Relaxed structures from a DFT study of an O vacancy in amorphous In-Ga oxide (In:Ga = 1:5)

They can include metastable forms and reference structures, such as a clean host or a free molecule. Learned potentials proposed many of the starting structures, and made any amorphous part.

A periodic cell (Ga60In12O107, charge +2), relaxed in r2SCAN:
179
Lattice="13.0556 0 0 0 13.0556 0 0 0 13.0556" pbc="T T T"
In 7.949 7.742 0.017
O 11.505 9.65 0.303
O 9.269 11.81 0.271
O 11.725 4.88 0.4
O 9.625 6.398 0.375
Ga 11.429 6.756 0.496
Ga 0.464 4.364 0.736
In 1.969 7.627 0.692
Ga 4.625 9.162 0.796
O 5.876 3.365 0.946
O 4.569 0.615 0.986
O 0.155 2.485 1.002
O 2.079 5.468 1.02
Ga 4.228 2.418 1.071
Ga 5.613 5.173 1.137
O 3.873 10.834 1.246
O 9.197 3.711 1.343
O 7.168 6.088 1.265
O 8.696 9.217 1.278
O 6.537 12.058 1.418
O 10.085 0.802 1.687
Ga 1.769 10.95 1.696
Ga 8.771 5.439 1.765
O 3.712 8.008 1.893
O 12.881 11.256 1.893
Ga 12.34 9.412 2.004
Ga 11.579 12.615 1.999
O 11.606 7.595 2.134
O 1.204 9.143 2.054
Ga 4.808 12.196 2.123
In 8.47 12.274 2.232
O 3.188 3.175 2.33
O 0.405 4.335 2.722
Ga 2.863 5.007 2.656
O 4.679 5.587 2.664
O 6.254 8.462 2.667
In 9.357 2.363 2.945
Ga 12.993 2.481 2.901
Ga 7.906 9.158 2.951
O 10.377 11.552 3.017
O 12.602 0.601 3.131
O 2.358 12.062 3.069
Ga 4.884 7.382 3.173
O 9.323 5.986 3.434
O 8.109 0.828 3.623
O 1.54 6.762 3.633
O 11.295 2.926 3.701
Ga 10.62 7.344 3.66
O 7.774 10.86 3.661
O 7.643 3.756 3.776
Ga 1.142 0.138 3.871
O 9.492 8.784 3.916
O 12.202 9.392 3.949
O 4.852 11.812 3.923
O 1.464 1.945 4.006
Ga 0.363 5.511 4.137
O 4.825 2.072 4.322
Ga 3.129 2.715 4.326
Ga 10.575 10.274 4.291
In 1.145 8.629 4.401
O 2.798 4.575 4.497
O 11.791 6.35 4.727
Ga 6.318 10.995 4.748
Ga 6.156 3.165 4.791
Ga 8.518 5.011 4.801
O 4.199 7.231 4.901
Ga 3.253 11.512 4.896
O 2.864 9.679 5.011
Ga 7.893 0.582 5.393
Ga 11.522 3.632 5.384
O 6.017 9.39 5.428
O 1.682 12.438 5.47
O 0.14 4.339 5.608
O 5.472 4.684 5.636
O 9.735 3.956 5.705
Ga 3.805 5.591 5.741
Ga 4.367 8.835 5.83
O 10.495 10.924 6.047
O 6.868 12.266 6.003
O 7.382 2.269 6.097
O 9.573 0.755 6.197
O 7.883 5.923 6.211
Ga 11.889 7.134 6.448
O 0.39 8.106 6.397
O 10.288 8.102 6.358
O 2.638 2.632 6.481
O 4.08 11.683 6.608
Ga 9.51 2.539 6.903
O 11.413 2.571 6.894
Ga 1.391 3.918 6.932
Ga 10.739 12.572 6.866
O 2.338 5.465 7.026
O 12.525 0.008 7.121
Ga 6.305 5.491 7.167
Ga 1.191 12.348 7.216
O 5.075 1.308 7.349
Ga 10.339 9.63 7.397
Ga 5.611 12.602 7.363
O 4.628 6.379 7.484
O 11.182 6.058 7.726
In 9.031 6.884 7.737
O 4.377 9.027 7.674
Ga 3.367 1.709 7.883
Ga 6.797 2.149 7.91
O 1.77 10.767 7.889
Ga 12.584 1.739 8.017
O 6.095 3.863 8.161
In 0.786 8.989 8.302
Ga 3.642 10.656 8.272
O 7.198 0.401 8.443
O 1.846 0.607 8.415
O 6.964 6.784 8.431
O 8.708 2.619 8.534
O 0.629 3.173 8.491
O 11.83 9.571 8.456
O 10.062 11.995 8.514
Ga 3.081 6.202 8.572
O 9.139 8.925 8.617
Ga 5.569 7.973 8.685
O 5.06 11.747 8.906
O 2.243 7.74 9.014
O 11.488 1.174 9.328
O 9.29 5.601 9.405
Ga 8.514 12.702 9.415
O 3.939 2.342 9.558
Ga 4.969 3.911 9.617
Ga 11.246 5.76 9.56
O 3.46 4.919 9.845
O 0.179 5.718 9.781
O 6.422 9.231 9.81
Ga 11.239 12.438 9.99
Ga 8.24 9.465 10.102
O 3.371 10.148 10.109
In 10.042 2.473 10.188
O 4.555 7.395 10.177
Ga 1.289 0.429 10.266
Ga 0.225 3.856 10.324
O 11.404 4.023 10.334
Ga 11.522 9.105 10.257
Ga 5.943 10.976 10.291
O 7.797 11.287 10.271
O 0.015 12.178 10.388
Ga 7.941 5.201 10.532
O 0.357 8.946 10.53
O 11.325 7.313 10.676
Ga 2.993 8.392 10.682
O 9.61 0.357 10.793
O 6.383 4.119 10.782
O 0.475 1.908 11.039
O 10.977 10.754 10.971
O 2.874 0.097 11.112
Ga 0.318 7.076 11.07
Ga 3.988 1.533 11.24
O 7.296 6.668 11.377
O 5.763 1.25 11.566
O 8.844 3.835 11.61
O 2.163 6.929 11.607
Ga 5.533 7.08 11.673
O 9.006 9.005 11.678
O 5.404 11.571 11.922
O 0.965 4.305 11.969
In 2.935 4.929 11.959
In 3.326 11.215 11.963
O 10.774 2.177 12.34
In 7.02 2.809 12.33
In 12.697 11.099 12.302
O 3.569 2.894 12.421
O 3.227 9.055 12.5
Ga 12.574 1.581 12.6
O 4.701 5.802 12.707
Ga 9.697 0.51 12.821
O 5.956 8.508 12.788
Ga 10.281 3.897 12.881
O 13.049 7.255 12.916
Ga 6.228 13.022 12.896
O 7.878 1.046 13.021
Ga 9.734 10.106 12.986
O 1.549 11.382 12.963
O 11.873 12.962 13.03

A periodic cell (Ga60In12O107, charge +2), relaxed in HSE06:
179
Lattice="13.0556 0 0 0 13.0556 0 0 0 13.0556" pbc="T T T"
In 7.932 7.742 0.034
O 11.498 9.627 0.302
O 9.298 11.8 0.304
O 11.721 4.891 0.385
O 9.628 6.423 0.404
Ga 11.431 6.767 0.503
Ga 0.457 4.377 0.73
In 1.969 7.622 0.691
Ga 4.575 9.173 0.741
O 5.872 3.354 0.916
O 4.573 0.61 0.985
O 0.149 2.501 0.995
O 2.073 5.471 1.029
Ga 4.229 2.408 1.053
Ga 5.612 5.16 1.109
O 7.177 6.045 1.214
O 3.867 10.84 1.233
O 8.688 9.201 1.296
O 9.225 3.721 1.374
O 6.545 12.074 1.412
O 10.069 0.801 1.69
Ga 1.772 10.951 1.67
Ga 8.772 5.444 1.771
O 12.86 11.26 1.821
O 3.735 8.012 1.874
O 1.209 9.152 2.013
Ga 12.358 9.406 1.994
Ga 11.563 12.621 2.009
O 11.616 7.597 2.147
Ga 4.816 12.187 2.109
In 8.471 12.265 2.246
O 3.199 3.154 2.322
Ga 2.884 4.975 2.635
O 4.678 5.579 2.629
O 0.39 4.342 2.721
O 6.35 8.333 2.733
In 9.362 2.356 2.95
Ga 13.001 2.483 2.89
Ga 7.932 9.14 2.986
O 12.62 0.598 3.111
O 10.381 11.573 3.054
O 2.329 12.034 3.07
Ga 4.898 7.365 3.157
O 9.308 5.991 3.444
O 8.135 0.82 3.637
O 7.754 10.851 3.649
O 11.3 2.898 3.697
O 1.512 6.791 3.668
Ga 10.615 7.33 3.655
O 7.653 3.746 3.794
Ga 1.147 0.138 3.866
O 9.54 8.8 3.923
O 12.253 9.448 3.936
O 4.836 11.805 3.908
O 1.471 1.942 3.99
Ga 0.354 5.518 4.134
O 4.824 2.085 4.34
Ga 3.129 2.715 4.329
Ga 10.618 10.284 4.305
In 1.13 8.635 4.438
O 2.808 4.577 4.476
O 11.785 6.362 4.734
Ga 6.307 11.007 4.742
Ga 6.162 3.168 4.799
Ga 8.529 4.999 4.816
O 4.201 7.227 4.883
Ga 3.244 11.501 4.893
O 2.852 9.672 5.024
Ga 7.901 0.582 5.403
Ga 11.531 3.601 5.374
O 5.999 9.411 5.424
O 1.684 12.444 5.467
O 0.134 4.337 5.601
O 5.479 4.689 5.632
O 9.749 3.931 5.699
Ga 3.811 5.592 5.729
Ga 4.365 8.824 5.82
O 6.853 12.279 5.994
O 7.382 2.261 6.102
O 10.521 10.917 6.065
O 9.57 0.742 6.222
O 7.905 5.893 6.237
O 0.362 8.11 6.415
O 10.272 8.103 6.383
O 2.628 2.629 6.482
Ga 11.866 7.133 6.46
O 4.071 11.688 6.603
Ga 9.523 2.53 6.911
O 11.422 2.546 6.88
Ga 1.384 3.917 6.926
Ga 10.748 12.566 6.881
O 2.347 5.449 7.018
O 12.531 0.005 7.133
Ga 6.306 5.496 7.165
Ga 1.198 12.35 7.213
O 5.072 1.306 7.372
Ga 10.342 9.625 7.417
Ga 5.602 12.605 7.357
O 4.625 6.372 7.463
O 11.164 6.073 7.746
O 4.381 9.025 7.662
In 9.018 6.896 7.756
Ga 3.363 1.716 7.885
Ga 6.804 2.148 7.91
O 1.765 10.762 7.875
Ga 12.581 1.737 8.022
O 6.106 3.863 8.16
In 0.79 8.986 8.301
Ga 3.64 10.649 8.256
O 7.205 0.405 8.447
O 1.846 0.607 8.418
O 6.951 6.815 8.401
O 8.727 2.612 8.541
O 0.621 3.173 8.485
O 11.833 9.558 8.468
O 10.071 11.999 8.528
Ga 3.094 6.198 8.553
O 9.125 8.941 8.623
Ga 5.573 7.999 8.692
O 5.064 11.73 8.889
O 2.249 7.729 8.992
O 11.486 1.174 9.33
O 9.278 5.63 9.428
Ga 8.523 12.708 9.415
O 3.935 2.362 9.554
Ga 4.984 3.917 9.613
Ga 11.233 5.774 9.575
O 3.491 4.94 9.844
O 0.163 5.714 9.793
O 6.426 9.25 9.817
Ga 11.244 12.436 10.005
Ga 8.242 9.479 10.114
O 3.346 10.148 10.09
In 10.051 2.469 10.196
O 4.559 7.421 10.177
Ga 1.276 0.44 10.267
Ga 0.21 3.861 10.323
O 11.393 4.024 10.319
Ga 11.561 9.11 10.273
Ga 5.95 10.992 10.285
O 7.798 11.3 10.272
O 0.009 12.197 10.421
O 0.387 8.91 10.502
Ga 7.952 5.203 10.567
O 11.329 7.324 10.692
Ga 2.974 8.389 10.661
O 9.621 0.354 10.797
O 6.4 4.108 10.775
O 0.463 1.919 11.038
O 11.007 10.749 10.983
O 2.864 0.116 11.102
Ga 0.319 7.064 11.076
Ga 3.979 1.547 11.229
O 7.288 6.673 11.387
O 5.745 1.254 11.568
O 8.843 3.836 11.63
O 2.167 6.926 11.61
Ga 5.527 7.08 11.67
O 8.973 9.021 11.702
In 2.93 4.93 11.943
In 3.301 11.225 11.917
O 5.379 11.578 11.907
O 0.969 4.308 11.965
O 10.766 2.186 12.341
In 7.016 2.795 12.314
O 3.557 2.897 12.415
In 12.669 11.139 12.363
O 3.195 9.068 12.476
Ga 12.564 1.601 12.597
O 4.697 5.787 12.684
Ga 9.694 0.5 12.825
O 5.938 8.495 12.804
Ga 10.278 3.894 12.9
O 0 7.243 12.921
O 1.548 11.389 12.942
Ga 6.213 13.023 12.889
O 7.874 1.034 12.98
Ga 9.725 10.086 13.017
O 11.853 12.994 13.034

A periodic cell (Ga60In12O107, charge +2), relaxed in r2SCAN:
179
Lattice="13.0556 0 0 0 13.0556 0 0 0 13.0556" pbc="T T T"
O 7.918 1.076 0.008
O 1.47 11.445 0.039
In 7.945 7.783 0.138
O 9.163 11.804 0.216
O 11.726 4.89 0.292
O 9.612 6.431 0.441
Ga 11.416 6.712 0.458
O 11.687 9.976 0.552
Ga 0.461 4.385 0.676
Ga 4.597 9.231 0.749
O 0.169 2.516 0.779
In 2.024 7.613 0.75
O 4.534 0.64 0.975
O 5.816 3.354 0.964
O 7.194 5.901 1.002
Ga 4.168 2.426 1.073
Ga 5.564 5.165 1.122
O 2.079 5.483 1.058
O 8.814 9.244 1.342
O 3.897 10.91 1.297
O 9.252 3.708 1.407
O 6.539 12.078 1.387
Ga 2.02 10.89 1.712
O 10.087 0.759 1.756
Ga 8.729 5.415 1.778
O 3.818 8.131 1.986
O 1.192 9.226 1.959
Ga 12.38 9.157 2.017
Ga 4.875 12.306 2.131
O 11.586 7.471 2.167
In 8.47 12.202 2.19
O 13.048 0.367 2.316
O 3.067 3.124 2.322
Ga 0.102 2.333 2.636
O 0.294 4.309 2.669
Ga 2.878 4.958 2.666
O 4.66 5.603 2.652
O 6.645 7.955 2.713
Ga 11.367 12.954 2.824
In 9.275 2.348 2.975
Ga 7.997 9.103 3.027
O 10.357 11.424 3.027
Ga 4.997 7.385 3.232
O 2.067 11.796 3.277
O 11.438 2.459 3.549
O 9.289 5.911 3.461
O 8.129 0.733 3.636
O 1.41 6.822 3.638
O 7.692 10.813 3.609
Ga 10.565 7.244 3.679
O 7.572 3.731 3.755
O 12.338 9.542 3.859
O 4.787 11.892 3.902
Ga 0.877 0.023 4.024
O 1.343 1.86 4.009
O 9.578 8.749 4.01
Ga 0.267 5.512 4.103
O 4.744 2.082 4.298
Ga 3.014 2.65 4.378
Ga 10.668 10.228 4.389
O 2.768 4.555 4.492
In 1.108 8.625 4.58
O 12.1 12.883 4.604
Ga 6.237 11.005 4.707
Ga 6.107 3.119 4.802
Ga 8.552 4.87 4.833
O 11.784 6.508 4.836
O 4.165 7.19 4.911
Ga 3.209 11.523 4.919
O 5.866 9.314 5.095
O 2.814 9.679 5.099
Ga 11.669 3.244 5.185
Ga 7.937 0.497 5.416
O 9.827 3.617 5.358
O 0.088 4.274 5.526
O 1.866 12.652 5.59
O 5.484 4.677 5.652
Ga 3.796 5.553 5.754
Ga 4.316 8.812 5.829
O 7.383 2.209 6.049
O 6.881 12.187 5.985
O 10.648 10.965 6.084
O 9.614 0.656 6.204
Ga 11.201 12.738 6.201
O 8.05 5.69 6.34
O 2.637 2.664 6.471
O 0.296 8.276 6.52
Ga 11.769 7.356 6.561
O 10.185 8.382 6.636
O 4.2 11.589 6.564
Ga 9.575 2.447 6.831
O 11.478 2.407 6.816
Ga 1.337 3.925 6.89
O 2.293 5.475 7.006
Ga 6.347 5.474 7.172
O 5.117 1.328 7.315
Ga 1.31 12.398 7.291
O 12.646 13.047 7.336
Ga 5.649 12.615 7.351
O 4.622 6.331 7.533
O 4.442 9.04 7.655
Ga 10.357 10.016 7.696
O 11.131 6.165 7.779
In 9.04 6.977 7.812
Ga 3.426 1.752 7.873
Ga 6.864 2.145 7.887
O 1.839 10.77 7.899
Ga 12.562 1.721 8.129
O 6.158 3.866 8.191
O 6.969 6.903 8.307
Ga 3.688 10.662 8.255
O 7.267 0.366 8.361
O 8.753 2.677 8.432
O 2.013 0.623 8.47
O 0.599 3.201 8.464
In 0.745 9.101 8.477
Ga 3.029 6.21 8.565
Ga 5.509 7.946 8.721
O 11.806 9.426 8.703
O 10.1 11.751 8.669
O 5.027 11.834 8.908
O 2.24 7.779 8.993
O 9.296 8.955 9.051
O 11.453 1.166 9.423
Ga 8.548 12.576 9.357
O 9.287 5.732 9.525
O 4.019 2.37 9.553
Ga 5.01 3.957 9.626
Ga 11.25 5.78 9.6
O 3.459 4.927 9.825
O 0.164 5.793 9.818
O 6.333 9.247 9.845
Ga 1.315 0.421 10.244
In 9.979 2.47 10.18
O 4.496 7.433 10.229
O 3.481 10.195 10.151
O 0.145 12.063 10.2
Ga 11.272 12.463 10.204
Ga 0.228 3.889 10.3
O 11.399 4.007 10.256
Ga 10.832 8.966 10.274
Ga 8.075 9.488 10.322
Ga 5.808 10.997 10.31
O 7.677 11.309 10.357
O 9.44 0.42 10.736
Ga 7.954 5.288 10.657
Ga 2.864 8.469 10.707
O 11.386 7.308 10.828
O 0.74 9.043 10.754
O 0.518 1.94 10.948
O 6.372 4.222 10.853
Ga 0.319 7.158 11.138
O 10.991 10.631 11.12
O 2.864 0.154 11.187
Ga 4.011 1.573 11.236
O 7.306 6.845 11.352
O 5.788 1.279 11.568
O 8.831 3.881 11.653
O 2.169 6.947 11.681
Ga 5.526 7.154 11.694
O 9.111 8.998 11.77
O 0.985 4.374 11.925
In 2.956 4.96 11.923
In 12.936 10.751 11.955
In 3.267 11.304 11.992
O 5.351 11.601 11.967
O 11.692 12.92 12.249
O 10.733 2.188 12.346
Ga 12.529 1.511 12.447
In 7.024 2.832 12.372
O 3.571 2.934 12.409
O 3.182 9.135 12.558
Ga 9.759 0.44 12.747
O 4.665 5.894 12.733
O 5.98 8.589 12.831
Ga 10.273 3.865 12.913
Ga 6.296 13.035 12.851
O 13.032 7.366 13.004
Ga 9.898 10.18 13.053

A periodic cell (Ga60In12O107, charge +2), relaxed in HSE06:
179
Lattice="13.0556 0 0 0 13.0556 0 0 0 13.0556" pbc="T T T"
Ga 9.89 10.164 0.025
O 1.481 11.431 0.017
In 7.946 7.781 0.124
O 9.181 11.796 0.243
O 11.722 4.879 0.291
O 9.611 6.426 0.444
Ga 11.414 6.695 0.474
O 11.682 9.961 0.554
Ga 0.459 4.379 0.672
In 2.014 7.606 0.729
Ga 4.588 9.213 0.737
O 0.156 2.519 0.787
O 5.835 3.355 0.929
O 4.565 0.633 0.989
Ga 4.191 2.417 1.058
Ga 5.582 5.161 1.094
O 2.067 5.478 1.064
O 7.186 5.956 1.079
O 3.905 10.89 1.297
O 9.256 3.719 1.421
O 8.802 9.218 1.351
O 6.55 12.077 1.388
Ga 2.028 10.88 1.692
O 10.082 0.763 1.76
Ga 8.735 5.424 1.786
O 3.792 8.097 1.944
O 1.187 9.225 1.906
Ga 12.391 9.144 2.015
Ga 4.886 12.277 2.129
O 11.579 7.47 2.171
In 8.47 12.208 2.2
O 13.036 0.381 2.317
O 3.094 3.102 2.313
Ga 0.091 2.343 2.646
Ga 2.895 4.922 2.64
O 4.661 5.586 2.619
O 0.289 4.315 2.675
O 6.567 8.051 2.742
Ga 11.363 12.958 2.821
In 9.276 2.347 2.966
Ga 7.987 9.11 3.034
O 10.359 11.43 3.029
Ga 4.962 7.36 3.198
O 2.062 11.786 3.259
O 9.285 5.917 3.471
O 8.153 0.737 3.643
O 11.425 2.48 3.561
O 7.692 10.822 3.61
O 1.383 6.852 3.685
Ga 10.562 7.247 3.684
O 7.593 3.72 3.778
O 12.349 9.541 3.854
O 4.788 11.856 3.898
Ga 0.881 0.021 4.004
O 1.354 1.856 3.994
O 9.582 8.757 4.005
Ga 0.268 5.519 4.109
O 4.746 2.094 4.322
Ga 3.016 2.651 4.381
Ga 10.676 10.23 4.381
O 2.78 4.558 4.471
In 1.096 8.632 4.629
O 12.101 12.892 4.593
Ga 6.251 11.008 4.724
Ga 6.114 3.125 4.811
Ga 8.559 4.873 4.847
O 11.772 6.514 4.847
O 4.182 7.197 4.895
Ga 3.207 11.511 4.914
O 2.827 9.666 5.095
Ga 11.662 3.259 5.196
O 5.926 9.348 5.227
Ga 7.945 0.512 5.421
O 9.835 3.643 5.405
O 0.09 4.277 5.527
O 5.489 4.684 5.645
O 1.852 12.627 5.573
Ga 3.803 5.56 5.741
Ga 4.34 8.81 5.828
O 6.87 12.22 5.98
O 7.381 2.211 6.056
O 10.659 10.968 6.075
O 9.621 0.661 6.21
Ga 11.209 12.741 6.188
O 8.044 5.706 6.341
O 2.627 2.661 6.473
O 0.281 8.279 6.542
Ga 11.753 7.363 6.568
O 10.171 8.386 6.65
O 4.18 11.607 6.571
Ga 9.59 2.446 6.848
O 11.486 2.403 6.814
Ga 1.337 3.927 6.893
O 2.308 5.464 7.004
Ga 6.344 5.487 7.166
O 5.112 1.328 7.344
Ga 1.312 12.4 7.28
Ga 5.64 12.62 7.35
O 12.651 13.052 7.323
O 4.622 6.333 7.508
O 4.414 9.028 7.662
Ga 10.361 10.024 7.691
O 11.116 6.183 7.79
In 9.03 6.983 7.817
Ga 3.418 1.756 7.876
Ga 6.869 2.147 7.887
O 1.83 10.771 7.89
Ga 12.563 1.718 8.127
O 6.162 3.871 8.183
Ga 3.682 10.659 8.248
O 6.962 6.927 8.29
O 7.267 0.372 8.367
O 8.765 2.661 8.445
O 2.005 0.622 8.469
O 0.595 3.2 8.464
In 0.752 9.109 8.487
Ga 3.049 6.218 8.552
Ga 5.524 7.983 8.725
O 11.816 9.439 8.685
O 10.098 11.75 8.669
O 5.04 11.806 8.896
O 2.218 7.759 9.004
O 9.31 8.969 9.06
Ga 8.557 12.588 9.348
O 11.46 1.159 9.419
O 9.275 5.737 9.522
O 4.002 2.388 9.554
Ga 5.019 3.956 9.617
Ga 11.239 5.783 9.602
O 3.492 4.953 9.827
O 0.144 5.782 9.838
O 6.355 9.265 9.856
O 3.44 10.194 10.134
Ga 1.308 0.42 10.247
In 9.995 2.457 10.185
O 11.389 4.003 10.248
O 4.506 7.457 10.22
O 0.141 12.065 10.217
Ga 11.275 12.459 10.207
Ga 0.214 3.886 10.304
Ga 10.86 8.978 10.252
Ga 8.099 9.518 10.324
Ga 5.834 11.016 10.308
O 7.689 11.329 10.355
O 9.454 0.419 10.731
Ga 7.962 5.269 10.661
Ga 2.862 8.462 10.7
O 6.393 4.188 10.832
O 11.381 7.319 10.808
O 0.719 9.037 10.754
O 0.505 1.931 10.954
Ga 0.309 7.158 11.135
O 11.004 10.627 11.113
O 2.861 0.155 11.18
Ga 4 1.577 11.228
O 7.298 6.805 11.377
O 5.769 1.271 11.57
O 8.832 3.87 11.662
O 2.165 6.944 11.684
Ga 5.523 7.149 11.686
O 9.095 9.015 11.786
O 0.996 4.355 11.924
In 2.953 4.957 11.911
In 12.93 10.747 11.961
In 3.262 11.293 11.959
O 5.339 11.6 11.957
O 10.729 2.185 12.35
In 7.024 2.804 12.341
O 11.685 12.924 12.254
O 3.573 2.931 12.408
Ga 12.522 1.511 12.454
O 3.184 9.137 12.538
Ga 9.757 0.426 12.742
O 4.676 5.864 12.703
O 5.973 8.563 12.834
Ga 10.266 3.854 12.923
Ga 6.276 13.034 12.86
O 7.913 1.059 13.034
O 13.022 7.341 12.998

A periodic cell (Ga60In12O107, charge +2), relaxed in r2SCAN:
179
Lattice="13.0556 0 0 0 13.0556 0 0 0 13.0556" pbc="T T T"
In 8.079 7.519 0.101
O 1.6 11.454 0.113
O 9.092 11.772 0.127
O 12.927 8 0.275
Ga 11.463 6.838 0.437
O 11.825 5.038 0.559
O 0.4 2.657 0.76
Ga 0.518 4.529 0.762
In 2.029 7.763 0.788
Ga 4.673 9.26 0.81
O 5.738 3.384 1.015
O 7.249 5.688 1.001
O 3.984 0.699 1.135
Ga 4.056 2.489 1.138
O 2.081 5.627 1.064
Ga 5.481 5.223 1.191
O 8.895 9.096 1.239
O 4.007 10.97 1.292
O 12.012 10.896 1.408
O 6.53 12.544 1.399
O 9.182 3.659 1.453
O 10.221 0.506 1.645
Ga 2.137 10.924 1.789
Ga 12.45 9.168 1.959
O 11.285 7.66 2.097
O 3.899 8.237 2.1
Ga 4.829 12.511 2.111
O 1.32 9.277 2.185
In 8.482 12.194 2.194
O 0.035 0.423 2.296
Ga 8.184 4.95 2.333
O 3.04 3.341 2.363
Ga 0.21 2.339 2.602
Ga 11.575 12.421 2.574
O 0.422 4.326 2.728
O 4.644 5.714 2.733
In 9.634 2.138 2.784
Ga 2.81 5.185 2.796
O 6.831 7.665 2.83
Ga 8.018 9.014 2.928
O 7.462 10.72 3.281
O 2.117 11.842 3.33
Ga 5.087 7.502 3.36
O 10.155 11.46 3.351
O 11.546 2.566 3.487
O 9.315 5.799 3.542
O 8.233 0.829 3.565
O 1.491 6.767 3.599
Ga 10.485 7.225 3.659
O 7.522 3.949 3.811
O 12.293 9.393 3.899
O 4.782 12.011 3.877
Ga 0.922 0.065 4.022
O 1.397 1.891 4.017
Ga 0.268 5.53 4.111
O 9.471 8.709 4.062
O 4.792 2.127 4.201
Ga 3.07 2.723 4.289
In 1.165 8.656 4.463
Ga 10.659 10.097 4.5
O 12.22 12.671 4.515
O 2.809 4.585 4.596
Ga 6.194 11.013 4.568
Ga 6.087 3.166 4.837
O 11.775 6.465 4.754
O 5.672 9.313 4.799
Ga 3.24 11.576 4.928
Ga 8.663 4.847 5.018
O 4.154 7.21 5
Ga 11.715 3.285 5.141
O 2.768 9.741 5.179
Ga 7.989 0.535 5.339
O 9.901 3.589 5.503
O 0.093 4.325 5.547
O 1.919 12.721 5.636
O 5.493 4.677 5.742
O 6.923 12.178 5.848
Ga 3.829 5.594 5.87
Ga 4.277 8.857 5.851
O 7.372 2.214 5.993
Ga 11.273 12.675 6.07
O 9.653 0.586 6.186
O 10.71 10.911 6.175
O 8.045 5.719 6.429
O 0.388 8.156 6.44
O 2.741 2.627 6.453
Ga 11.837 7.274 6.486
O 10.348 8.356 6.538
O 11.651 2.181 6.603
O 4.26 11.563 6.554
Ga 1.445 3.902 6.764
Ga 9.775 2.319 6.905
O 2.277 5.491 6.989
O 5.165 1.276 7.339
Ga 6.332 5.45 7.273
Ga 1.328 12.335 7.287
Ga 5.73 12.57 7.301
O 12.624 12.899 7.398
O 4.591 9.084 7.638
O 4.587 6.243 7.683
In 9 7.097 7.748
O 11.163 6.184 7.785
Ga 10.415 9.934 7.756
Ga 3.459 1.707 7.876
Ga 6.933 2.118 7.851
Ga 12.757 1.679 7.969
O 1.885 10.754 7.963
O 6.22 3.802 8.247
O 7.37 0.336 8.309
O 0.708 3.167 8.326
In 0.836 8.983 8.322
Ga 3.754 10.649 8.277
O 8.869 2.636 8.438
O 6.944 6.837 8.423
O 1.931 0.638 8.474
O 8.999 9.064 8.6
Ga 2.728 6.075 8.684
Ga 5.416 7.834 8.761
O 11.864 9.408 8.81
O 10.192 11.723 8.777
O 2.473 7.876 8.902
O 5.117 11.812 8.889
O 11.539 1.421 9.278
O 0.878 5.671 9.435
Ga 8.608 12.572 9.383
O 9.207 5.807 9.488
O 4.01 2.315 9.579
Ga 4.989 3.919 9.623
Ga 11.05 5.806 9.561
Ga 11.353 12.731 9.837
O 3.481 4.899 9.922
O 6.322 9.189 9.871
Ga 0.381 3.922 10.104
O 11.566 4.142 10.08
Ga 8.124 9.414 10.134
O 3.51 10.242 10.192
Ga 1.308 0.504 10.278
In 10.057 2.633 10.261
O 4.487 7.453 10.347
Ga 5.873 10.935 10.289
O 7.749 11.282 10.337
O 0.015 12.215 10.394
O 0.695 8.735 10.542
Ga 7.849 5.277 10.58
Ga 11.896 8.939 10.613
O 9.674 0.43 10.688
Ga 2.915 8.503 10.703
O 11.737 7.036 10.845
O 0.598 2.114 10.928
O 6.305 4.194 10.876
Ga 0.578 6.735 10.94
O 2.846 0.168 11.199
Ga 3.963 1.615 11.321
O 7.233 6.762 11.39
O 8.787 3.936 11.586
O 8.954 8.887 11.644
O 5.719 1.351 11.758
O 0.817 4.756 11.844
O 2.2 7.019 11.763
Ga 5.523 7.231 11.79
O 11.268 10.165 11.821
O 5.473 11.617 11.943
In 2.962 4.997 11.991
In 3.36 11.348 12.045
O 11.727 0.23 12.436
Ga 12.528 1.909 12.438
O 10.804 2.606 12.351
In 7.017 2.928 12.447
O 3.451 2.985 12.45
In 12.728 11.482 12.55
O 3.257 9.162 12.594
Ga 9.827 0.44 12.732
Ga 6.535 13.008 12.682
O 8.062 1.131 12.817
O 4.641 5.955 12.804
Ga 9.626 10.093 12.843
Ga 10.154 4.313 12.995
O 9.77 6.242 13.014
O 6.085 8.546 12.993
